Relaxed structures from a DFT study of these cases:
- a Si dangling bond (backed by three C) with added F near the interface of SiO2 on the polar faces of 4H-SiC (model 2)
- a Si dangling bond (backed by three C) near the interface of SiO2 on the polar faces of 4H-SiC (model 2)

They can include metastable forms and reference structures, such as a clean host or a free molecule. Learned potentials proposed many of the starting structures, and made any amorphous part.

A periodic cell (C91FH8O62Si119, charge -1), relaxed in r2SCAN:
281
Lattice="11.0972 0 0 -0.4268 11.089 0 -0.5752 0.4311 25.8088" pbc="T T T"
C 9.679 1.318 0.642
C 1.588 0.618 0.666
C 3.69 2.866 0.688
C 8.818 4.257 0.719
C 5.819 5.066 0.702
C 2.795 5.793 0.711
C 4.966 7.989 0.744
C 7.071 10.173 0.673
C 4.124 10.98 0.678
C 6.685 2.061 0.76
C 0.704 3.561 0.792
C -0.185 6.502 0.756
C 7.954 7.249 0.755
C 1.961 8.733 0.76
C 10.098 9.473 0.761
Si 3.27 1.131 1.328
Si 0.281 1.825 1.333
Si 8.393 2.54 1.34
Si 5.401 3.308 1.319
Si 7.548 5.522 1.338
Si 4.51 6.286 1.344
Si 3.686 9.225 1.297
Si 0.708 9.985 1.337
Si 8.806 10.697 1.287
Si 6.254 0.351 1.353
Si 2.403 4.067 1.376
Si 10.508 4.777 1.396
Si 1.526 7.017 1.37
Si 9.652 7.749 1.36
Si 6.664 8.457 1.365
C 6.247 0.35 3.235
C 3.273 1.111 3.211
C 0.265 1.833 3.217
C 8.388 2.563 3.23
C 5.399 3.324 3.216
C 7.527 5.52 3.233
C 4.528 6.27 3.236
C 1.544 7.004 3.242
C 9.657 7.74 3.237
C 6.675 8.482 3.249
C 3.695 9.245 3.197
C 0.699 9.983 3.228
C 8.782 10.71 3.187
C 2.406 4.053 3.256
C 10.509 4.788 3.268
Si 1.989 8.737 3.842
Si 10.068 9.477 3.835
Si 1.558 0.624 3.852
Si 9.661 1.332 3.861
Si 6.676 2.082 3.858
Si 3.695 2.827 3.871
Si 0.693 3.554 3.883
Si 8.803 4.286 3.877
Si 5.817 5.04 3.863
Si 2.825 5.778 3.881
Si -0.159 6.521 3.887
Si 7.957 7.248 3.871
Si 4.96 8.003 3.858
Si 7.097 10.212 3.863
Si 4.109 10.957 3.862
C 1.573 0.691 5.696
C 9.662 1.345 5.744
C 6.668 2.09 5.747
C 4.972 7.991 5.744
C 2.036 8.687 5.685
C 10.009 9.462 5.678
C 7.086 10.223 5.746
C 4.106 10.961 5.745
C 3.7 2.83 5.763
C 0.693 3.572 5.771
C 8.802 4.291 5.761
C 5.816 5.035 5.751
C 2.832 5.759 5.763
C -0.153 6.518 5.763
C 7.951 7.236 5.753
Si 8.366 8.979 6.35
Si 7.959 0.866 6.371
Si 4.966 1.585 6.393
Si 1.984 2.349 6.385
Si 10.085 3.059 6.398
Si 7.096 3.808 6.395
Si 4.115 4.545 6.399
Si 1.118 5.293 6.405
Si 9.249 6.014 6.384
Si 6.246 6.756 6.372
Si 3.259 7.488 6.359
Si 0.274 8.272 6.389
Si 5.378 9.73 6.367
Si 2.377 10.459 6.394
Si -0.567 11.185 6.392
F 0.692 9.97 7.034
C 8.382 8.981 8.246
C 10.885 0.163 8.345
C 7.948 0.884 8.262
C 4.974 1.601 8.302
C 1.981 2.334 8.299
C 10.083 3.076 8.306
C 7.093 3.816 8.302
C 4.109 4.55 8.304
C 1.127 5.272 8.314
C 9.248 5.998 8.273
C 6.243 6.756 8.263
C 3.237 7.491 8.254
C 0.251 8.172 8.339
C 5.395 9.721 8.259
C 2.47 10.483 8.343
Si 7.976 7.238 8.838
Si 4.935 7.983 8.845
Si 7.111 10.24 8.831
Si 1.546 0.611 8.936
Si 6.674 2.094 8.925
Si 3.686 2.824 8.928
Si 0.698 3.554 8.934
Si 8.803 4.299 8.928
Si 5.811 5.046 8.927
Si 2.827 5.784 8.932
Si 1.979 8.73 8.923
Si 10.079 9.469 8.919
Si 4.145 10.959 8.933
Si 9.636 1.369 8.951
Si -0.158 6.487 8.955
C 7.983 7.228 10.693
C 4.926 7.971 10.706
C 7.113 10.248 10.684
C 1.542 0.612 10.839
C 6.683 2.089 10.839
C 3.687 2.827 10.83
C 0.694 3.562 10.841
C 8.799 4.299 10.838
C 5.808 5.043 10.84
C 1.987 8.737 10.823
C 10.081 9.465 10.822
C 4.139 10.952 10.825
C 9.646 1.355 10.855
C 2.826 5.789 10.853
C -0.153 6.507 10.86
Si 6.673 8.485 11.124
Si 6.28 0.343 11.425
Si 3.264 1.091 11.436
Si 7.521 5.558 11.429
Si 9.638 7.735 11.436
Si 3.711 9.212 11.424
Si 0.702 9.961 11.445
Si 8.786 10.695 11.42
Si 0.257 1.847 11.485
Si 8.383 2.579 11.505
Si 5.396 3.307 11.479
Si 2.403 4.059 11.477
Si 10.505 4.79 11.476
Si 4.535 6.286 11.477
Si 1.555 7.036 11.494
C 6.667 8.474 12.853
C 6.305 0.311 13.34
C 3.271 1.08 13.323
C 7.504 5.589 13.335
C 3.757 9.207 13.338
C 0.704 9.96 13.348
C 8.767 10.657 13.323
C 0.243 1.857 13.416
C 5.403 3.283 13.409
C 2.407 4.065 13.386
C 10.493 4.807 13.37
C 1.554 7.077 13.424
C 9.605 7.736 13.375
C 8.397 2.578 13.452
C 4.547 6.295 13.475
Si 1.544 0.609 13.933
Si 7.777 7.421 13.866
Si 5.203 8.062 13.89
Si 10.075 9.449 13.891
Si 7.048 9.969 13.852
Si 4.165 10.944 13.865
Si 9.645 1.259 14.024
Si 6.699 2.02 14.01
Si 3.672 2.792 13.967
Si 0.679 3.599 14.017
Si 8.778 4.364 13.986
Si 5.837 5.033 13.977
Si -0.181 6.54 13.978
Si 2.05 8.825 14.035
Si 2.802 5.807 14.053
C 6.681 8.497 15.173
H 1.514 0.608 15.4
O 9.98 9.423 15.527
O 4.255 10.897 15.499
O 6.755 1.888 15.646
O 3.597 2.673 15.597
O 8.625 4.524 15.63
O 6.011 5.025 15.618
O -0.054 6.412 15.62
O 9.715 0.908 15.661
O 0.692 3.865 15.666
O 2.507 5.752 15.7
O 2.23 9.224 15.679
Si 1.012 5.361 16.278
H 6.697 8.509 16.258
Si 3.174 10.272 16.526
Si 9.594 10.623 16.509
Si 7.324 4.822 16.555
Si 3.566 2.039 17.07
O 2.925 0.528 17.182
Si 6.586 2.126 17.232
O 7.536 6.087 17.518
O 8.327 10.204 17.457
O -0.249 10.793 17.51
O 7.057 3.62 17.581
O 5.057 1.929 17.666
O 4.035 9.548 17.678
O 0.841 5.478 17.879
O 2.759 3.097 18
O 7.496 1.217 18.174
O 5.784 7.715 18.467
Si 7.92 11.093 18.759
O 0.735 1.827 18.877
Si 6.908 6.643 18.891
Si 4.484 8.574 18.861
Si 0.166 0.364 18.974
O 3.273 7.55 19.087
Si 1.922 2.777 19.346
O 9.724 0.453 19.479
Si 0.547 5.405 19.471
O 8.102 7.458 19.585
O 6.341 5.494 19.914
O 10.11 5.769 19.872
O -0.499 8.357 19.925
O 7.054 10.375 19.906
O 1.089 3.989 19.992
O 0.675 10.649 20.026
O 3.78 5.239 20.294
Si 9.505 7.218 20.31
O 4.757 9.331 20.271
O 5.309 0.798 20.358
O 2.925 2.109 20.413
O 1.41 6.435 20.364
Si 2.991 6.643 20.381
Si 5.692 10.556 20.758
Si 5.226 4.837 20.903
Si 0.194 9.427 20.942
Si 4.354 1.854 21.111
O 5.228 3.227 21.071
O 3.495 7.384 21.719
O 1.395 8.845 21.828
O 9.179 7.441 21.887
O 10.132 9.891 21.979
O 6.026 10.617 22.343
O 5.372 5.425 22.41
O 3.991 1.201 22.551
Si 2.703 8.413 22.664
Si 9.344 8.763 22.82
O 3.544 9.722 23.083
O 7.993 9.385 23.4
Si 6.996 10.638 23.64
Si 3.096 11.181 23.624
O 8.15 0.992 23.756
Si 5.502 4.7 23.846
O 7.018 4.193 23.949
O 1.479 11.059 23.852
O 4.579 3.366 24.023
O 2.702 4.932 24.049
O 2.447 7.629 24.046
O -0.42 1.146 24.073
O 1.897 2.49 24.117
O 10.233 8.3 24.086
O 9.358 3.37 24.189
O 0.453 6.023 24.218
O 8.963 6.005 24.198
Si 1.091 1.156 24.622
Si 9.284 1.8 24.593
Si 3.072 3.464 24.654
Si 8.388 4.578 24.691
Si 1.994 6.219 24.691
Si 10.258 6.822 24.746
O 4.152 0.552 25.042
O 6.234 10.379 25.041
O 5.218 5.765 25.05
H 6.103 2.434 25.476
H 0.13 4.018 25.507
H 7.348 7.703 25.468
H 4.434 8.399 25.459
H 1.347 9.151 25.476
H 9.553 9.864 25.479

A periodic cell (C91FH8O62Si119, charge +1), relaxed in HSE06:
281
Lattice="11.0972 0 0 -0.4268 11.089 0 -0.5752 0.4311 25.8088" pbc="T T T"
C 9.683 1.325 0.639
C 7.066 10.173 0.643
C 1.589 0.625 0.657
C 3.688 2.865 0.698
C 8.814 4.255 0.715
C 5.821 5.063 0.693
C 2.798 5.791 0.704
C -0.184 6.496 0.749
C 7.951 7.244 0.749
C 4.972 7.983 0.729
C 1.967 8.734 0.739
C 10.094 9.475 0.742
C 4.123 10.988 0.657
C 6.684 2.062 0.768
C 0.707 3.554 0.792
Si 8.793 10.706 1.245
Si 6.252 0.35 1.341
Si 3.266 1.131 1.325
Si 0.283 1.819 1.328
Si 8.394 2.54 1.331
Si 5.4 3.31 1.316
Si 7.546 5.518 1.332
Si 4.513 6.282 1.331
Si 1.53 7.014 1.336
Si 9.649 7.748 1.324
Si 6.666 8.459 1.348
Si 3.7 9.23 1.253
Si 0.71 9.992 1.286
Si 2.405 4.068 1.368
Si 10.504 4.763 1.367
C 8.76 10.727 3.145
C 6.244 0.352 3.233
C 3.262 1.108 3.224
C 0.27 1.821 3.229
C 8.385 2.563 3.231
C 5.395 3.324 3.22
C 10.504 4.761 3.243
C 7.527 5.52 3.233
C 4.528 6.27 3.231
C 1.548 7.01 3.219
C 9.654 7.745 3.213
C 6.675 8.482 3.241
C 3.721 9.256 3.154
C 0.699 9.987 3.18
C 2.404 4.056 3.255
Si 2.026 8.763 3.731
Si 10.046 9.516 3.723
Si 9.655 1.334 3.842
Si 6.672 2.083 3.849
Si -0.168 6.482 3.785
Si 4.962 8.001 3.838
Si 7.091 10.211 3.846
Si 4.113 10.961 3.844
Si 1.554 0.602 3.852
Si 3.691 2.829 3.866
Si 0.698 3.545 3.871
Si 8.796 4.282 3.865
Si 5.814 5.04 3.857
Si 2.828 5.78 3.864
Si 7.952 7.249 3.853
C 2.023 8.75 5.596
C 10.048 9.51 5.587
C 9.663 1.333 5.74
C 6.666 2.087 5.743
C 5.811 5.036 5.749
C -0.159 6.492 5.69
C 7.955 7.248 5.747
C 4.952 7.997 5.735
C 7.104 10.217 5.738
C 4.104 10.954 5.742
C 1.548 0.597 5.757
C 3.682 2.821 5.762
C 0.694 3.556 5.767
C 8.804 4.289 5.756
C 2.824 5.776 5.757
Si 0.27 8.251 5.806
Si 8.394 8.982 6.343
Si 7.952 0.862 6.367
Si 4.964 1.589 6.39
Si 1.977 2.323 6.402
Si 10.084 3.057 6.394
Si 7.092 3.808 6.393
Si 4.107 4.548 6.399
Si 1.127 5.283 6.393
Si 9.237 6.014 6.369
Si 6.236 6.76 6.368
Si 3.234 7.506 6.353
Si 5.388 9.722 6.361
Si 2.401 10.449 6.371
Si 10.506 11.185 6.37
F 0.348 8.625 7.402
C 8.415 8.982 8.249
C 5.389 9.718 8.25
C 7.955 0.877 8.252
C 4.962 1.59 8.294
C 1.973 2.318 8.303
C 10.087 3.056 8.298
C 7.091 3.814 8.296
C 4.099 4.553 8.301
C 1.116 5.285 8.306
C 9.264 6.004 8.261
C 6.24 6.759 8.259
C 3.205 7.511 8.259
C 2.391 10.431 8.299
C -0.595 11.165 8.301
Si 7.977 7.236 8.843
Si 4.934 7.984 8.85
C 0.267 8.242 8.847
Si 7.106 10.242 8.834
Si 1.539 0.591 8.934
Si 9.652 1.339 8.932
Si 6.673 2.088 8.927
Si 3.682 2.823 8.934
Si 0.693 3.547 8.941
Si 8.802 4.284 8.929
Si 5.808 5.045 8.931
Si 2.823 5.785 8.945
Si 4.118 10.946 8.911
Si -0.175 6.429 9.033
Si 2.067 8.753 9.099
Si 10.006 9.527 9.099
C 7.989 7.23 10.69
C 4.922 7.973 10.706
C 7.109 10.251 10.682
C 1.536 0.604 10.831
C 9.652 1.344 10.837
C 6.682 2.089 10.829
C 3.684 2.828 10.824
C 0.692 3.566 10.838
C 8.802 4.302 10.829
C 5.805 5.044 10.834
C 4.122 10.948 10.803
C 2.822 5.795 10.855
C -0.153 6.514 10.908
C 2.022 8.755 10.937
C 10.05 9.496 10.94
Si 6.672 8.485 11.123
Si 6.268 0.346 11.419
Si 3.26 1.093 11.437
Si 7.518 5.558 11.431
Si 0.255 1.847 11.489
Si 8.385 2.579 11.498
Si 5.394 3.307 11.48
Si 2.403 4.06 11.483
Si 10.501 4.783 11.502
Si 4.536 6.286 11.489
Si 1.567 7.033 11.549
Si 9.622 7.738 11.493
Si 3.743 9.221 11.483
Si 0.703 9.979 11.513
Si 8.754 10.718 11.482
C 6.669 8.477 12.848
C 6.297 0.314 13.325
C 3.268 1.079 13.315
C 7.503 5.595 13.323
C 0.24 1.859 13.408
C 8.398 2.582 13.436
C 5.402 3.285 13.398
C 2.406 4.067 13.381
C 10.49 4.808 13.378
C 9.6 7.738 13.408
C 3.774 9.21 13.368
C 0.702 9.969 13.389
C 8.744 10.672 13.361
C 4.544 6.298 13.469
C 1.555 7.08 13.452
Si 7.769 7.425 13.873
Si 5.21 8.06 13.897
Si 10.064 9.461 13.924
Si 7.032 9.969 13.86
Si 4.167 10.952 13.878
Si 1.546 0.623 13.952
Si 9.643 1.271 14.043
Si 6.699 2.023 14.003
Si 3.671 2.792 13.968
Si 0.679 3.601 14.022
Si 8.77 4.368 13.986
Si 5.837 5.035 13.97
Si -0.182 6.537 14.005
Si 2.801 5.803 14.068
Si 2.058 8.833 14.065
C 6.676 8.493 15.163
H 1.525 0.646 15.417
O 9.969 9.441 15.549
O 4.261 10.911 15.501
O 6.767 1.89 15.629
O 3.587 2.668 15.587
O 8.61 4.534 15.617
O 6.011 5.036 15.6
O -0.05 6.4 15.634
O 9.738 0.931 15.667
O 0.694 3.863 15.659
O 2.508 5.739 15.704
O 2.248 9.232 15.689
H 6.691 8.502 16.247
Si 1.016 5.349 16.293
Si 3.191 10.279 16.538
Si 9.598 10.648 16.531
Si 7.314 4.833 16.552
Si 3.567 2.04 17.068
O 2.929 0.53 17.174
Si 6.589 2.13 17.22
O 7.52 6.094 17.509
O 8.326 10.236 17.461
O -0.246 10.821 17.522
O 5.062 1.924 17.639
O 7.045 3.627 17.561
O 4.062 9.552 17.671
O 0.842 5.461 17.884
O 2.768 3.091 18.002
O 7.499 1.236 18.167
O 5.803 7.728 18.482
Si 7.923 11.123 18.765
O 0.745 1.841 18.898
Si 6.918 6.646 18.897
Si 4.504 8.587 18.864
Si 0.164 0.385 18.991
O 3.291 7.569 19.086
Si 1.938 2.782 19.356
O 9.723 0.486 19.482
Si 0.563 5.404 19.482
O 8.127 7.446 19.574
O 6.359 5.501 19.925
O 10.131 5.763 19.891
O -0.491 8.352 19.945
O 7.064 10.401 19.91
O 1.122 3.999 20.006
O 0.659 10.657 20.038
O 3.802 5.266 20.298
Si 9.517 7.21 20.317
O 4.765 9.36 20.264
O 5.333 0.825 20.375
O 2.945 2.114 20.415
O 1.429 6.448 20.351
Si 3.006 6.662 20.375
Si 5.704 10.575 20.756
Si 5.239 4.854 20.909
Si 0.19 9.432 20.949
Si 4.368 1.873 21.119
O 5.231 3.249 21.094
O 3.498 7.408 21.716
O 1.395 8.869 21.841
O 9.169 7.437 21.89
O 10.125 9.886 21.988
O 6.033 10.615 22.344
O 5.377 5.439 22.421
O 3.999 1.216 22.559
Si 2.703 8.428 22.66
Si 9.335 8.757 22.814
O 3.541 9.729 23.11
O 7.997 9.383 23.422
Si 6.996 10.633 23.633
Si 3.099 11.196 23.619
O 8.15 0.984 23.776
Si 5.504 4.705 23.844
O 1.486 11.077 23.859
O 4.588 3.372 24.049
O 7.014 4.187 23.954
O 2.442 7.632 24.04
O -0.417 1.158 24.074
O 1.896 2.51 24.123
O 2.718 4.936 24.057
O 10.223 8.292 24.087
O 9.359 3.373 24.189
O 0.455 6.01 24.224
O 8.96 6.001 24.202
Si 1.095 1.175 24.606
Si 9.287 1.805 24.579
Si 3.078 3.47 24.655
Si 8.384 4.574 24.677
Si 1.997 6.221 24.674
Si 10.258 6.814 24.727
O 4.141 0.577 25.048
O 6.225 10.382 25.039
O 5.231 5.757 25.066
H 4.449 8.379 25.446
H 6.098 2.445 25.484
H 0.138 4.001 25.507
H 7.337 7.689 25.462
H 1.359 9.144 25.455
H 9.541 9.857 25.459

A periodic cell (C91FH8O62Si119, charge +1), relaxed in HSE06:
281
Lattice="11.0972 0 0 -0.4268 11.089 0 -0.5752 0.4311 25.8088" pbc="T T T"
C 1.614 0.644 0.664
C 9.709 1.332 0.66
C 3.72 2.875 0.683
C 8.849 4.271 0.732
C 5.854 5.078 0.68
C 2.822 5.807 0.702
C 4.998 8.008 0.734
C 7.102 10.19 0.669
C 4.151 10.996 0.668
C 6.716 2.076 0.77
C 0.723 3.573 0.792
C -0.16 6.518 0.76
C 7.99 7.264 0.77
C 1.988 8.755 0.751
C 10.12 9.486 0.757
Si 6.282 0.365 1.346
Si 3.295 1.146 1.322
Si 0.31 1.839 1.338
Si 8.426 2.555 1.344
Si 5.43 3.324 1.306
Si 2.428 4.07 1.342
Si 7.579 5.533 1.335
Si 4.546 6.297 1.307
Si 1.552 7.035 1.345
Si 3.715 9.244 1.276
Si 0.726 10.014 1.298
Si 8.836 10.711 1.29
Si 10.537 4.794 1.397
Si 9.688 7.769 1.366
Si 6.698 8.475 1.352
C 6.28 0.365 3.237
C 3.296 1.123 3.222
C 0.303 1.847 3.238
C 8.423 2.577 3.24
C 5.428 3.338 3.213
C 2.431 4.043 3.215
C 7.563 5.536 3.236
C 4.568 6.282 3.204
C 1.58 7.031 3.223
C 6.713 8.499 3.244
C 3.721 9.266 3.184
C 0.709 10.024 3.185
C 8.824 10.721 3.204
C 10.547 4.808 3.278
C 9.701 7.767 3.256
Si 6.707 2.1 3.849
Si 5.851 5.052 3.843
Si 2.855 5.756 3.779
Si 4.999 8.018 3.796
Si 1.982 8.799 3.756
Si 10.121 9.501 3.843
Si 7.136 10.23 3.849
Si 4.142 10.978 3.842
Si 1.585 0.628 3.859
Si 9.696 1.349 3.856
Si 3.724 2.842 3.858
Si 0.73 3.57 3.878
Si 8.839 4.303 3.873
Si -0.114 6.539 3.88
Si 7.998 7.263 3.856
C 2.869 5.739 5.632
C 1.985 8.811 5.611
C 9.706 1.36 5.748
C 6.701 2.107 5.744
C 5.85 5.047 5.74
C 8.004 7.266 5.741
C 4.988 8.011 5.732
C 10.137 9.498 5.744
C 7.145 10.236 5.733
C 4.139 10.984 5.739
C 1.59 0.624 5.761
C 3.72 2.844 5.763
C 0.741 3.58 5.779
C 8.843 4.308 5.763
C -0.091 6.54 5.773
Si 3.228 7.508 5.97
Si 6.298 6.757 6.33
Si 5.428 9.767 6.322
Si -0.119 0.13 6.392
Si 7.995 0.889 6.36
Si 4.998 1.616 6.391
Si 2.014 2.344 6.408
Si 10.13 3.084 6.4
Si 7.134 3.826 6.393
Si 4.14 4.576 6.384
Si 1.19 5.304 6.412
Si 9.299 6.028 6.378
Si 0.331 8.273 6.389
Si 8.434 9 6.354
Si 2.438 10.47 6.375
F 2.651 7.356 7.461
C 8.002 0.918 8.244
C 6.351 6.749 8.221
C 8.444 8.998 8.241
C 5.467 9.795 8.208
C 4.991 1.614 8.299
C 2.009 2.334 8.312
C 10.136 3.094 8.302
C 7.124 3.836 8.3
C 4.13 4.599 8.309
C 9.329 6.013 8.261
C 0.376 8.265 8.326
C 2.445 10.437 8.297
C -0.553 11.215 8.293
C 1.235 5.325 8.351
Si 5.201 8.067 8.707
Si 8.064 7.241 8.816
Si 7.178 10.287 8.803
Si 1.571 0.603 8.937
Si 9.697 1.372 8.921
Si 6.7 2.109 8.923
Si 3.702 2.848 8.942
Si 8.841 4.31 8.926
Si 5.835 5.056 8.932
Si -0.083 6.535 8.942
Si 10.144 9.484 8.919
Si 4.136 10.968 8.907
Si 0.744 3.585 8.957
Si 2.068 8.766 9.117
Si 2.925 5.801 9.152
C 3.638 7.606 9.356
C 7.065 10.242 10.642
C 7.95 7.222 10.656
C 4.592 7.879 10.653
C 1.516 0.609 10.838
C 9.632 1.337 10.818
C 6.665 2.087 10.824
C 3.666 2.823 10.842
C 8.786 4.3 10.823
C 5.777 5.048 10.843
C -0.169 6.527 10.847
C 10.05 9.474 10.811
C 4.094 10.936 10.801
C 0.669 3.553 10.852
C 2.764 5.709 11.015
Si 6.606 8.468 11.015
C 1.882 8.791 10.966
Si 6.235 0.343 11.405
Si 3.233 1.089 11.444
Si 7.494 5.546 11.418
Si 9.609 7.745 11.428
Si 8.746 10.685 11.396
Si 0.225 1.842 11.486
Si 8.368 2.571 11.486
Si 5.373 3.298 11.488
Si 10.486 4.797 11.472
Si 3.603 9.249 11.511
Si 0.623 9.996 11.522
Si 2.354 4.003 11.559
Si 4.466 6.207 11.586
Si 1.506 7.036 11.579
C 6.521 8.433 12.745
C 6.249 0.302 13.309
C 3.227 1.065 13.326
C 7.458 5.579 13.309
C 9.542 7.733 13.348
C 8.695 10.637 13.282
C 0.189 1.846 13.406
C 8.361 2.568 13.421
C 5.366 3.272 13.408
C 2.354 4.022 13.445
C 10.456 4.807 13.357
C 3.695 9.204 13.381
C 0.626 9.976 13.408
C 4.489 6.268 13.527
C 1.496 7.077 13.482
Si 7.702 7.414 13.782
Si 6.973 9.943 13.762
Si 5.131 8.044 13.881
Si 9.996 9.443 13.902
Si 4.12 10.94 13.887
Si 1.494 0.621 13.965
Si 9.591 1.237 14.004
Si 6.667 2.009 14.001
Si 3.637 2.769 13.998
Si 0.617 3.582 14.04
Si 8.74 4.357 13.967
Si 5.804 5.016 13.994
Si -0.247 6.533 14
Si 2.731 5.777 14.104
Si 1.982 8.834 14.087
C 6.645 8.491 15.067
H 1.491 0.669 15.431
O 9.865 9.393 15.525
O 4.234 10.886 15.508
O 9.66 0.876 15.623
O 6.739 1.873 15.626
O 3.592 2.644 15.615
O 8.59 4.516 15.599
O 5.997 5.023 15.617
O -0.138 6.392 15.633
O 0.597 3.85 15.676
O 2.42 5.723 15.734
O 2.195 9.235 15.709
H 6.708 8.517 16.149
Si 0.92 5.338 16.305
Si 9.535 10.611 16.509
Si 7.311 4.818 16.553
Si 3.163 10.265 16.554
Si 3.565 2.025 17.096
O 2.915 0.519 17.195
Si 6.582 2.113 17.221
O 7.527 6.082 17.504
O 8.287 10.203 17.469
O -0.287 10.809 17.469
O 7.046 3.609 17.558
O 5.061 1.901 17.66
O 4.036 9.531 17.68
O 0.756 5.444 17.897
O 2.773 3.084 18.025
O 7.502 1.224 18.163
O 5.803 7.721 18.462
Si 7.913 11.106 18.771
Si 0.159 0.358 18.947
O 0.751 1.811 18.87
Si 6.911 6.635 18.887
Si 4.502 8.569 18.87
O 3.297 7.542 19.095
Si 1.925 2.76 19.366
O 9.726 0.463 19.463
Si 0.529 5.379 19.502
O 8.112 7.427 19.585
O 6.339 5.484 19.898
O 10.106 5.737 19.942
O -0.5 8.319 19.943
O 7.064 10.402 19.931
O 1.09 3.968 20.01
O 0.66 10.613 19.976
O 3.788 5.238 20.314
O 1.42 6.42 20.347
Si 9.498 7.194 20.337
O 4.778 9.334 20.272
O 5.31 0.798 20.384
O 2.927 2.095 20.432
Si 2.997 6.637 20.382
Si 5.7 10.562 20.775
Si 5.238 4.835 20.901
Si 0.194 9.413 20.923
Si 4.359 1.859 21.125
O 5.23 3.229 21.082
O 3.49 7.385 21.721
O 1.407 8.866 21.814
O 9.153 7.449 21.904
O 10.145 9.886 21.968
O 5.41 5.427 22.406
O 6.041 10.621 22.362
O 4.005 1.22 22.574
Si 2.706 8.427 22.65
Si 9.353 8.773 22.817
O 3.546 9.73 23.091
O 8.025 9.414 23.427
Si 7.019 10.656 23.644
Si 3.112 11.191 23.627
O 8.165 1.011 23.778
Si 5.536 4.71 23.838
O 1.5 11.08 23.872
O 4.612 3.383 24.039
O 7.045 4.194 23.968
O 2.442 7.648 24.039
O -0.4 1.163 24.085
O 1.917 2.516 24.12
O 2.734 4.949 24.054
O 10.245 8.306 24.085
O 9.387 3.384 24.211
O 0.467 6.02 24.233
O 8.978 6.016 24.216
Si 1.114 1.186 24.613
Si 9.307 1.814 24.596
Si 3.101 3.48 24.644
Si 8.414 4.587 24.695
Si 2.01 6.233 24.674
Si 10.275 6.833 24.739
O 4.171 0.553 25.054
O 5.263 5.771 25.053
O 6.274 10.4 25.061
H 4.47 8.432 25.449
H 6.14 2.456 25.486
H 0.123 4.022 25.507
H 7.4 7.717 25.483
H 1.382 9.172 25.467
H 9.547 9.861 25.475
